Relaxed structures: InAs/In0.625Al0.375As on In0.81Al0.19As(001)

Each layer is strained to the substrate's lattice, and an alloy is one quasirandom cell.

Bulk In0.625Al0.375As, strained in its (001) plane (In0.625Al0.375As), relaxed in r2SCAN+rVV10:
{"group": "Pm", "cell": {"a": 8.494, "b": 8.494, "c": 11.665, "beta": 90.0}, "sites": [["Al", "1a", 0.5034, 0, 0.5672], ["Al", "1a", 0.504, 0, 0.0577], ["Al", "1a", 0.996, 0, 0.5663], ["Al", "1b", 0.5037, 0.5, 0.5679], ["Al", "2c", 0.746, 0.2462, 0.8081], ["As", "1a", 0.2496, 0, 0.6724], ["As", "1a", 0.2629, 0, 0.1773], ["As", "1a", 0.737, 0, 0.1821], ["As", "1a", 0.7496, 0, 0.6872], ["As", "1b", 0.25, 0.5, 0.1873], ["As", "1b", 0.2622, 0.5, 0.6823], ["As", "1b", 0.7364, 0.5, 0.6968], ["As", "1b", 0.7501, 0.5, 0.1922], ["As", "2c", 0.5012, 0.25, 0.4554], ["As", "2c", 0.5122, 0.2371, 0.935], ["As", "2c", 0.9884, 0.2501, 0.9251], ["As", "2c", 0.9993, 0.237, 0.4453], ["In", "1a", 0.9964, 0, 0.0575], ["In", "1b", 0.5038, 0.5, 0.0579], ["In", "1b", 0.9949, 0.5, 0.5671], ["In", "1b", 0.9963, 0.5, 0.0577], ["In", "2c", 0.2542, 0.2456, 0.8082], ["In", "2c", 0.2548, 0.2456, 0.3166], ["In", "2c", 0.7457, 0.2455, 0.3178]]}

A superlattice of the two layers (7 Al, 48 As and 41 In atoms), relaxed in r2SCAN:
96
Lattice="8.4938 0 0 0 8.4938 0 0 0 36.0329" pbc="T T T"
In 0.011 0 0.821
In 4.236 0 0.871
In 0.013 4.247 0.867
In 4.237 4.247 0.878
As 2.11 0 2.396
As 6.384 0 2.373
As 2.122 4.247 2.415
As 6.375 4.247 2.391
In 2.121 2.118 3.938
In 6.376 2.119 3.922
In 2.121 6.376 3.938
In 6.376 6.375 3.922
As 4.253 2.121 5.462
As 8.491 2.122 5.469
As 4.253 6.373 5.462
As 8.491 6.371 5.469
In -0.001 0 7.004
In 4.251 0 7.001
In 4.25 4.247 6.999
In 8.493 4.247 7.003
As 2.125 0 8.533
As 6.372 0 8.537
As 2.124 4.247 8.537
As 6.372 4.247 8.54
In 2.121 2.121 10.072
In 6.374 2.121 10.073
In 2.121 6.373 10.072
In 6.374 6.373 10.073
As 0.001 2.112 11.616
As 4.248 2.12 11.6
As 0.001 6.382 11.616
As 4.248 6.373 11.6
In 4.249 0 13.137
In 4.249 4.247 13.127
In 8.493 4.247 13.133
In 8.492 0 13.176
As 2.144 0 14.694
As 6.35 0 14.701
As 2.127 4.247 14.656
As 6.368 4.247 14.663
In 2.146 2.14 16.209
In 6.347 2.14 16.219
In 2.146 6.354 16.209
In 6.347 6.354 16.219
As 0.005 2.12 17.71
As 0.005 6.373 17.71
As 4.241 2.219 17.794
As 4.241 6.275 17.794
In 0.009 0 19.242
In 4.237 0 19.232
In 0.009 4.247 19.233
Al 4.237 4.247 19.198
As 6.25 4.247 20.612
As 6.367 0 20.747
As 2.243 4.247 20.651
As 2.126 0 20.783
In 6.329 2.166 22.209
In 6.329 6.328 22.209
In 2.167 2.164 22.26
In 2.167 6.33 22.26
As 8.47 2.236 23.716
As 8.47 6.258 23.716
As 4.274 2.125 23.841
As 4.274 6.369 23.841
Al 4.285 0 25.141
In 8.44 0 25.128
Al 4.283 4.247 25.132
Al 8.45 4.247 25.12
As 2.12 4.247 26.339
As 2.226 0 26.458
As 6.366 4.247 26.524
As 6.251 0 26.642
In 2.162 2.164 27.921
Al 6.335 2.159 27.92
In 2.162 6.33 27.921
Al 6.335 6.335 27.92
As 8.392 2.125 29.268
As 8.392 6.368 29.268
As 4.355 2.241 29.396
As 4.355 6.252 29.396
In 4.288 0 30.804
In 8.45 0 30.8
Al 4.288 4.247 30.836
In 8.452 4.247 30.806
As 2.217 4.247 32.194
As 2.121 0 32.277
As 6.274 4.247 32.29
As 6.371 0 32.376
In 2.143 2.146 33.787
In 2.143 6.348 33.787
In 6.354 2.148 33.859
In 6.354 6.346 33.859
As 0.021 2.145 35.336
As 0.021 6.349 35.336
As 4.227 2.127 35.377
As 4.227 6.367 35.377
